Relaxed surfaces of GaAsSe (Pm)

Miller indices refer to the conventional cell with roughly a = 6.9 Å, b = 3.7 Å, c = 6.3 Å, beta = 103.7°. A slab's termination, or an adsorbate's site, needn't be the most stable one. Unless it was free, the lattice is the bulk crystal's, which may come from another functional.

A (10-1) slab (6 As, 6 Ga and 6 Se atoms), relaxed in r2SCAN with the first 6 atoms held:
18
Lattice="3.7242 0 0 0 7.9876 0 0 0 27.798" pbc="T T F"
Se 0 2.747 12.23
Ga 1.862 3.63 13.52
As 0 6.925 13.507
As 1.862 5.762 14.713
Ga 0 0.607 15.298
Se 1.862 2.154 15.568
Se 0 6.373 7.066
As 0 2.414 8.308
Ga 1.862 7.081 8.305
As 1.862 1.264 9.498
Ga 0 4.17 10.003
Se 1.862 5.633 10.493
Se 0 7.646 17.764
As 0 3.507 18.529
Ga 1.862 0.556 19.104
Ga 0 5.718 19.522
As 1.862 2.801 20.04
Se 1.862 6.665 20.796

A (001) slab (6 As, 6 Ga and 6 Se atoms), relaxed in r2SCAN with the first 6 atoms held:
18
Lattice="3.7242 0 0 0 6.9999 0 0 0 29.4868" pbc="T T F"
Se 1.862 3.89 12.973
As 0 0.22 14.03
Ga 0 2.667 13.957
As 1.862 0.358 15.7
Se 0 3.504 16.327
Ga 1.862 5.055 16.514
Se 1.862 1.914 6.985
As 0 5.222 7.736
Ga 0 0.63 7.875
Ga 1.862 2.785 9.383
As 1.862 5.195 9.419
Se 0 1.48 10.248
Se 1.862 5.299 19.25
As 0 1.554 20.004
Ga 0 3.952 20.07
As 1.862 1.587 21.693
Ga 1.862 6.192 21.67
Se 0 4.85 22.462

A (10-2) slab (10 As, 10 Ga and 10 Se atoms), relaxed in r2SCAN with the first 10 atoms held:
30
Lattice="3.7242 0 0 0 13.6593 0 0 0 27.8049" pbc="T T F"
Ga 1.862 0.24 11.326
As 1.862 2.666 11.607
As 0 9.564 13.122
Se 0 5.216 13.553
Se 1.862 13.325 13.785
Ga 0 11.794 14.132
Ga 1.862 6.528 14.403
As 1.862 8.954 14.683
As 0 2.192 16.198
Se 0 11.504 16.629
As 0 10.636 7.128
Se 0 6.31 7.504
Se 1.862 0.679 7.576
Ga 0 12.959 7.986
Ga 1.862 7.63 8.38
As 1.862 10.043 8.668
As 0 2.903 9.94
Ga 0 5.369 9.876
Se 0 12.564 10.593
Se 1.862 6.703 10.726
Se 1.862 5.905 17.093
Ga 0 4.35 17.248
Ga 1.862 12.911 17.384
As 1.862 1.621 17.778
As 0 8.355 18.97
Ga 0 10.725 19.222
Ga 1.862 5.728 19.689
Se 0 4.189 19.833
Se 1.862 12.107 19.868
As 1.862 7.974 20.584
